Relaxed surfaces of CaCoZr2O6 (R-3)

Miller indices refer to the conventional cell with roughly a = 5.5 Å, c = 29.5 Å. A slab's termination, or an adsorbate's site, needn't be the most stable one. Unless it was free, the lattice is the bulk crystal's, which may come from another functional.

A (0001) slab with H2O added as an adsorbate (6 Ca, 6 Co, 2 H, 37 O and 12 Zr atoms, net moment 18 μB), relaxed in r2SCAN with the first 18 atoms held:
63
Lattice="0 9.4847 0 -8.214 4.7423 0 0 0 23.9788" pbc="T T F"
Co -8.209 4.753 6.793
Co -2.767 4.754 6.797
Co -5.468 9.478 6.793
O -1.772 3.174 7.098
O -4.618 4.68 7.075
O -7.346 6.393 7.073
O -1.861 6.38 7.086
O -4.499 7.899 7.075
O -7.335 9.43 7.098
O -1.862 9.429 7.09
O -4.607 11.129 7.084
O -7.247 12.645 7.093
Zr -5.487 6.325 7.941
Zr -2.746 11.067 7.94
Zr -0.007 6.322 7.951
Zr -0.015 3.165 8.363
Zr -2.74 7.909 8.361
Zr -5.484 12.642 8.366
O -1.132 1.767 9.353
O -3.715 2.89 9.358
O -6.11 4.831 9.358
O -0.647 4.829 9.368
O -3.872 6.524 9.351
O -6.461 7.621 9.353
O -0.987 7.623 9.367
O -3.394 9.576 9.354
O -6.607 11.262 9.367
Ca -8.212 4.741 10.296
Ca -2.752 4.752 10.288
Ca -5.487 9.482 10.315
Ca -2.75 1.592 11.158
Ca -5.483 6.317 11.192
Ca -0.006 6.319 11.178
O -1.766 3.439 12.108
O -4.353 4.557 12.138
O -7.59 6.228 12.094
O -2.14 6.23 12.108
O -4.497 8.166 12.116
O -7.084 9.292 12.111
O -1.612 9.305 12.082
O -4.834 10.963 12.131
O -7.233 12.915 12.113
Zr -8.183 7.896 13.109
Zr -2.703 7.939 13.056
Zr -5.474 12.635 13.134
Zr -8.181 4.743 13.528
Zr -2.712 4.685 13.498
Zr -5.462 9.445 13.548
O -6.474 7.878 14.347
O -0.963 7.894 14.345
O -0.864 1.64 14.391
O -3.687 3.134 14.37
O -6.359 4.664 14.378
O -0.873 4.689 14.37
O -3.597 9.393 14.39
O -6.328 11.102 14.411
O -3.507 6.411 14.487
Co -2.711 11.027 14.697
Co -8.18 11.061 14.67
Co -5.657 6.3 15.135
H -3.486 6.567 15.468
O -4.673 6.445 16.688
H -5.036 6.651 17.55

A (0001) slab with H2O added as an adsorbate (6 Ca, 6 Co, 2 H, 37 O and 12 Zr atoms, net moment 18 μB), relaxed in r2SCAN with the first 18 atoms held:
63
Lattice="0 9.4847 0 -8.214 4.7423 0 0 0 23.9788" pbc="T T F"
Co -8.209 4.753 6.793
Co -2.767 4.754 6.797
Co -5.468 9.478 6.793
O -1.772 3.174 7.098
O -4.618 4.68 7.075
O -7.346 6.393 7.073
O -1.861 6.38 7.086
O -4.499 7.899 7.075
O -7.335 9.43 7.098
O -1.862 9.429 7.09
O -4.607 11.129 7.084
O -7.247 12.645 7.093
Zr -5.487 6.325 7.941
Zr -2.746 11.067 7.94
Zr -0.007 6.322 7.951
Zr -0.015 3.165 8.363
Zr -2.74 7.909 8.361
Zr -5.484 12.642 8.366
O -1.13 1.765 9.357
O -3.716 2.888 9.357
O -6.12 4.831 9.357
O -0.645 4.83 9.366
O -3.871 6.521 9.351
O -6.459 7.623 9.353
O -0.984 7.628 9.365
O -3.392 9.575 9.355
O -6.608 11.265 9.368
Ca -2.746 4.745 10.303
Ca -5.487 9.486 10.296
Ca -0.007 9.483 10.313
Ca -5.481 6.327 11.176
Ca -0.005 6.325 11.172
Ca -2.748 11.066 11.167
O -1.77 3.436 12.113
O -4.361 4.552 12.119
O -7.581 6.232 12.12
O -2.106 6.235 12.104
O -4.496 8.187 12.11
O -7.098 9.288 12.104
O -1.623 9.299 12.128
O -4.849 10.977 12.118
O -7.248 12.92 12.133
Zr -5.474 3.167 13.125
Zr -0.001 3.161 13.11
Zr -2.733 7.891 13.11
Zr -8.205 4.742 13.542
Zr -2.742 4.736 13.528
Zr -5.481 9.468 13.513
O -0.879 1.644 14.407
O -3.705 3.141 14.377
O -6.35 4.685 14.396
O -0.882 4.693 14.389
O -3.589 6.379 14.39
O -6.473 7.912 14.375
O -0.975 7.897 14.39
O -3.644 9.392 14.44
O -6.336 11.116 14.412
Co -2.731 11.026 14.66
Co -8.186 11.058 14.656
Co -5.474 6.32 14.856
H -4.062 7.367 16.52
O -4.962 7.085 16.742
H -5.47 7.899 16.84

A (0001) slab with NH3 added as an adsorbate (6 Ca, 6 Co, 3 H, 1 N, 36 O and 12 Zr atoms, net moment 18 μB), relaxed in r2SCAN with the first 18 atoms held:
64
Lattice="0 9.4847 0 -8.214 4.7423 0 0 0 23.9788" pbc="T T F"
Co -8.209 4.753 6.793
Co -2.767 4.754 6.797
Co -5.468 9.478 6.793
O -1.772 3.174 7.098
O -4.618 4.68 7.075
O -7.346 6.393 7.073
O -1.861 6.38 7.086
O -4.499 7.899 7.075
O -7.335 9.43 7.098
O -1.862 9.429 7.09
O -4.607 11.129 7.084
O -7.247 12.645 7.093
Zr -5.487 6.325 7.941
Zr -2.746 11.067 7.94
Zr -0.007 6.322 7.951
Zr -0.015 3.165 8.363
Zr -2.74 7.909 8.361
Zr -5.484 12.642 8.366
O -1.131 1.768 9.357
O -3.716 2.888 9.357
O -6.119 4.831 9.357
O -0.645 4.829 9.367
O -3.871 6.521 9.352
O -6.46 7.623 9.354
O -0.983 7.628 9.363
O -3.393 9.575 9.355
O -6.607 11.263 9.367
Ca -2.746 4.744 10.304
Ca -5.486 9.484 10.302
Ca -0.007 9.485 10.307
Ca -5.481 6.327 11.18
Ca -0.006 6.325 11.17
Ca -2.748 11.067 11.167
O -1.769 3.434 12.123
O -4.357 4.548 12.112
O -7.585 6.237 12.119
O -2.105 6.236 12.107
O -4.5 8.186 12.115
O -7.097 9.293 12.114
O -1.62 9.299 12.122
O -4.849 10.977 12.117
O -7.246 12.921 12.118
Zr -5.476 3.169 13.114
Zr -8.21 7.909 13.115
Zr -2.736 7.897 13.114
Zr -8.203 4.74 13.53
Zr -2.746 4.747 13.526
Zr -5.473 9.471 13.525
O -0.857 1.642 14.426
O -3.713 3.156 14.392
O -6.357 4.67 14.381
O -0.889 4.692 14.402
O -3.605 6.386 14.377
O -6.463 7.913 14.375
O -0.969 7.893 14.384
O -3.621 9.427 14.41
O -6.335 11.123 14.415
Co -2.711 1.573 14.637
Co -8.182 11.052 14.637
Co -5.475 6.323 14.869
N -5.473 6.3 16.938
H -5.623 5.358 17.282
H -4.586 6.629 17.301
H -6.206 6.891 17.315

A (0001) slab (6 Ca, 6 Co, 36 O and 12 Zr atoms, net moment 18 μB), relaxed in r2SCAN with the first 18 atoms held:
60
Lattice="0 9.4847 0 -8.214 4.7423 0 0 0 23.9788" pbc="T T F"
Co -8.209 4.753 6.793
Co -2.767 4.754 6.797
Co -5.468 9.478 6.793
O -1.772 3.174 7.098
O -4.618 4.68 7.075
O -7.346 6.393 7.073
O -1.861 6.38 7.086
O -4.499 7.899 7.075
O -7.335 9.43 7.098
O -1.862 9.429 7.09
O -4.607 11.129 7.084
O -7.247 12.645 7.093
Zr -5.487 6.325 7.941
Zr -2.746 11.067 7.94
Zr -0.007 6.322 7.951
Zr -0.015 3.165 8.363
Zr -2.74 7.909 8.361
Zr -5.484 12.642 8.366
O -1.13 1.767 9.357
O -3.715 2.889 9.358
O -6.119 4.832 9.355
O -0.644 4.829 9.368
O -3.871 6.52 9.351
O -6.46 7.624 9.353
O -0.985 7.627 9.365
O -3.393 9.575 9.355
O -6.607 11.264 9.368
Ca -2.745 4.747 10.305
Ca -5.489 9.484 10.306
Ca -0.006 9.483 10.307
Ca -5.482 6.325 11.17
Ca -0.008 6.325 11.176
Ca -2.745 11.067 11.166
O -1.768 3.437 12.12
O -4.358 4.554 12.116
O -7.582 6.234 12.115
O -2.11 6.234 12.116
O -4.506 8.18 12.119
O -7.097 9.295 12.119
O -1.62 9.296 12.118
O -4.846 10.975 12.114
O -7.243 12.923 12.119
Zr -5.471 3.162 13.11
Zr -8.211 7.903 13.113
Zr -2.735 7.905 13.113
Zr -2.734 4.737 13.533
Zr -5.471 9.479 13.533
Zr -8.208 14.22 13.533
O -0.865 1.642 14.402
O -3.709 3.152 14.375
O -6.354 4.682 14.394
O -0.88 4.682 14.395
O -3.605 6.385 14.401
O -6.447 7.895 14.378
O -0.97 7.893 14.375
O -3.617 9.425 14.395
O -6.342 11.128 14.4
Co -2.715 1.57 14.683
Co -5.456 6.312 14.684
Co -8.191 11.053 14.684
